Relaxed structures: P4/mmm CoPt(001) on Fd-3m ZnGa2O4(100)

5 cells of CoPt(001) on 1 of ZnGa2O4(100), with [2-10] along [011]; the film is strained by −1.5% and −1.5% in the plane and +1.7% along its normal. The learned potential PET-MAD placed the film on the substrate, for up to three pairs of terminations. DFT then relaxed up to 6 Å on each side of the interface, with the rest of the substrate held and the rest of the film rigid, and the same atoms of each slab alone.

The interface (20 Co, 18 Ga, 36 O, 20 Pt and 9 Zn atoms), relaxed in r2SCAN+rVV10:
103
Lattice="5.8848 0 0 0 5.8848 0 0 0 48" pbc="T T F"
O 1.332 3.342 7.251
O 4.409 5.254 7.639
Ga 5.814 4.226 7.723
Zn 2.412 2.984 8.719
Ga 4.343 5.882 9.44
O 5.83 1.241 9.568
O 2.846 1.336 9.657
O 0.041 4.487 9.655
O 2.821 4.586 9.794
Ga 1.335 0.024 9.884
Zn 5.871 2.815 10.721
O 4.246 0.009 11.6
O 1.597 0.03 11.763
Ga 2.969 1.47 11.752
O 1.618 2.926 11.837
O 4.271 2.94 11.836
Ga 2.954 4.426 11.753
Zn 5.804 0 12.797
O 2.942 1.605 13.732
O 2.942 4.279 13.732
Ga 1.471 2.942 13.827
Ga 4.414 2.942 13.827
O 0 1.605 13.921
O 0 4.279 13.921
Zn 2.942 0 14.867
O 1.337 2.942 15.812
O 4.548 2.942 15.812
Ga 0 1.471 15.907
Ga 0 4.414 15.907
O 1.337 0 16.002
O 4.548 0 16.002
Zn 2.942 2.942 16.948
O 0 1.337 17.893
O 0 4.548 17.893
Ga 1.471 0 17.988
Ga 4.414 0 17.988
O 2.942 1.337 18.083
O 2.942 4.548 18.083
Zn 0 2.942 19.028
O 1.605 0 19.973
O 4.279 0 19.973
Ga 2.942 1.471 20.068
Ga 2.942 4.414 20.068
O 1.605 2.942 20.163
O 4.279 2.942 20.163
Zn 0.004 5.837 21.101
O 2.946 1.625 22.032
O 2.946 4.267 22.048
Ga 4.43 2.949 22.135
O 0.011 1.59 22.18
Ga 1.467 2.951 22.158
O 0.009 4.256 22.258
Zn 3.034 0.019 23.082
Ga 5.874 1.374 24.1
O 4.552 2.874 24.116
O 1.302 2.856 24.15
Ga 5.829 4.37 24.333
O 1.375 5.839 24.291
O 4.607 5.862 24.255
Zn 2.966 3.061 25.305
Ga 2.49 5.502 25.811
O 3.071 1.341 26.22
O 5.845 4.289 26.245
Co 5.395 3.042 27.547
Co 4.385 0.785 27.577
Co 1.737 1.775 27.593
Co 0.706 5.353 27.605
Co 3.023 4.153 27.671
Pt 2.449 0.072 29.466
Pt 0.092 1.262 29.458
Pt 3.621 2.425 29.48
Pt 1.268 3.604 29.488
Pt 4.792 4.79 29.502
Co 4.218 0.663 31.366
Co 1.866 1.83 31.367
Co 5.39 3.011 31.361
Co 3.042 4.189 31.366
Co 0.687 5.384 31.363
Pt 2.454 0.074 33.247
Pt 0.1 1.251 33.247
Pt 3.631 2.428 33.247
Pt 1.277 3.605 33.247
Pt 4.808 4.782 33.247
Co 4.219 0.663 35.134
Co 1.865 1.84 35.134
Co 5.396 3.017 35.134
Co 3.042 4.194 35.134
Co 0.688 5.371 35.134
Pt 2.454 0.074 37.02
Pt 0.1 1.251 37.02
Pt 3.631 2.428 37.02
Pt 1.277 3.605 37.02
Pt 4.808 4.782 37.02
Co 4.219 0.663 38.906
Co 1.865 1.84 38.906
Co 5.396 3.017 38.906
Co 3.042 4.194 38.906
Co 0.688 5.371 38.906
Pt 2.454 0.074 40.792
Pt 0.1 1.251 40.792
Pt 3.631 2.428 40.792
Pt 1.277 3.605 40.792
Pt 4.808 4.782 40.792

The strained slab of P4/mmm CoPt(001) alone (20 Co and 20 Pt atoms), relaxed in r2SCAN+rVV10:
40
Lattice="5.8848 0 0 0 5.8848 0 0 0 26.88" pbc="T T F"
Co 4.227 0.662 6.875
Co 1.873 1.839 6.875
Co 5.404 3.016 6.875
Co 3.05 4.192 6.875
Co 0.696 5.37 6.875
Pt 2.462 0.073 8.727
Pt 0.108 1.25 8.727
Pt 3.639 2.427 8.727
Pt 1.285 3.604 8.727
Pt 4.816 4.781 8.727
Co 4.227 0.662 10.606
Co 1.873 1.839 10.606
Co 5.404 3.016 10.606
Co 3.05 4.192 10.606
Co 0.696 5.37 10.606
Pt 2.462 0.073 12.497
Pt 0.108 1.25 12.497
Pt 3.639 2.427 12.497
Pt 1.285 3.604 12.497
Pt 4.816 4.781 12.497
Co 4.227 0.662 14.383
Co 1.873 1.839 14.383
Co 5.404 3.016 14.383
Co 3.05 4.192 14.383
Co 0.696 5.37 14.383
Pt 2.462 0.073 16.269
Pt 0.108 1.25 16.269
Pt 3.639 2.427 16.269
Pt 1.285 3.604 16.269
Pt 4.816 4.781 16.269
Co 4.227 0.662 18.156
Co 1.873 1.839 18.156
Co 5.404 3.016 18.156
Co 3.05 4.192 18.156
Co 0.696 5.37 18.156
Pt 2.462 0.073 20.042
Pt 0.108 1.25 20.042
Pt 3.639 2.427 20.042
Pt 1.285 3.604 20.042
Pt 4.816 4.781 20.042

The interface (20 Co, 18 Ga, 36 O, 20 Pt and 9 Zn atoms), relaxed in r2SCAN+rVV10:
103
Lattice="5.8848 0 0 0 5.8848 0 0 0 48" pbc="T T F"
O 1.43 2.676 7.108
O 4.224 3.878 7.127
Ga 5.842 3.439 7.471
Zn 2.922 2.997 8.164
O 0.058 4.543 9.217
O 5.827 1.24 9.266
O 2.95 1.308 9.39
Ga 4.431 5.833 9.414
Ga 1.42 0.058 9.468
O 2.896 4.616 9.472
Zn 0.006 2.873 10.395
O 1.605 0.027 11.402
Ga 2.963 1.48 11.427
Ga 2.927 4.418 11.445
O 4.273 5.873 11.373
O 1.61 2.937 11.524
O 4.279 2.945 11.521
Zn 5.872 0.001 12.509
O 2.942 1.605 13.421
O 2.942 4.279 13.421
Ga 1.471 2.942 13.516
Ga 4.414 2.942 13.516
O 0 1.605 13.611
O 0 4.279 13.611
Zn 2.942 0 14.557
O 1.337 2.942 15.502
O 4.548 2.942 15.502
Ga 0 1.471 15.597
Ga 0 4.414 15.597
O 1.337 0 15.692
O 4.548 0 15.692
Zn 2.942 2.942 16.637
O 0 1.337 17.583
O 0 4.548 17.583
Ga 1.471 0 17.677
Ga 4.414 0 17.677
O 2.942 1.337 17.773
O 2.942 4.548 17.773
Zn 0 2.942 18.718
O 1.605 0 19.663
O 4.279 0 19.663
Ga 2.942 1.471 19.758
Ga 2.942 4.414 19.758
O 1.605 2.942 19.853
O 4.279 2.942 19.853
Zn 0.002 0.005 20.781
O 2.943 1.607 21.755
Ga 1.479 2.936 21.839
Ga 4.412 2.944 21.82
O 2.942 4.276 21.754
O 0.008 1.615 21.904
O 0.016 4.265 21.878
Zn 3.002 0.002 22.924
O 4.568 2.96 23.822
Ga 5.857 4.451 23.817
Ga 5.826 1.434 23.857
O 1.265 2.945 23.864
O 4.645 5.866 23.941
O 1.337 5.876 24.041
Zn 2.947 2.987 24.965
Ga 1.767 0.094 25.94
O 3.134 1.375 25.954
O 2.816 4.423 26.241
Co 4.226 4.912 27.544
Co 1.365 3.983 27.643
Co 0.352 0.444 27.776
Co 2.72 1.674 27.764
Co 5.211 2.691 27.759
Pt 2.175 5.697 29.545
Pt 4.505 0.981 29.586
Pt 0.997 2.171 29.618
Pt 3.341 3.363 29.574
Pt 5.697 4.524 29.619
Co 0.41 0.398 31.472
Co 2.752 1.582 31.474
Co 5.083 2.753 31.487
Co 1.605 3.943 31.489
Co 3.902 5.118 31.472
Pt 4.521 0.997 33.361
Pt 0.99 2.174 33.361
Pt 3.344 3.351 33.361
Pt 5.697 4.528 33.361
Pt 2.167 5.705 33.361
Co 0.401 0.408 35.247
Co 2.755 1.585 35.247
Co 5.109 2.762 35.247
Co 1.578 3.939 35.247
Co 3.932 5.116 35.247
Pt 4.521 0.997 37.133
Pt 0.99 2.174 37.133
Pt 3.344 3.351 37.133
Pt 5.697 4.528 37.133
Pt 2.167 5.705 37.133
Co 0.401 0.408 39.019
Co 2.755 1.585 39.019
Co 5.109 2.762 39.019
Co 1.578 3.939 39.019
Co 3.932 5.116 39.019
Pt 4.521 0.997 40.906
Pt 0.99 2.174 40.906
Pt 3.344 3.351 40.906
Pt 5.697 4.528 40.906
Pt 2.167 5.705 40.906
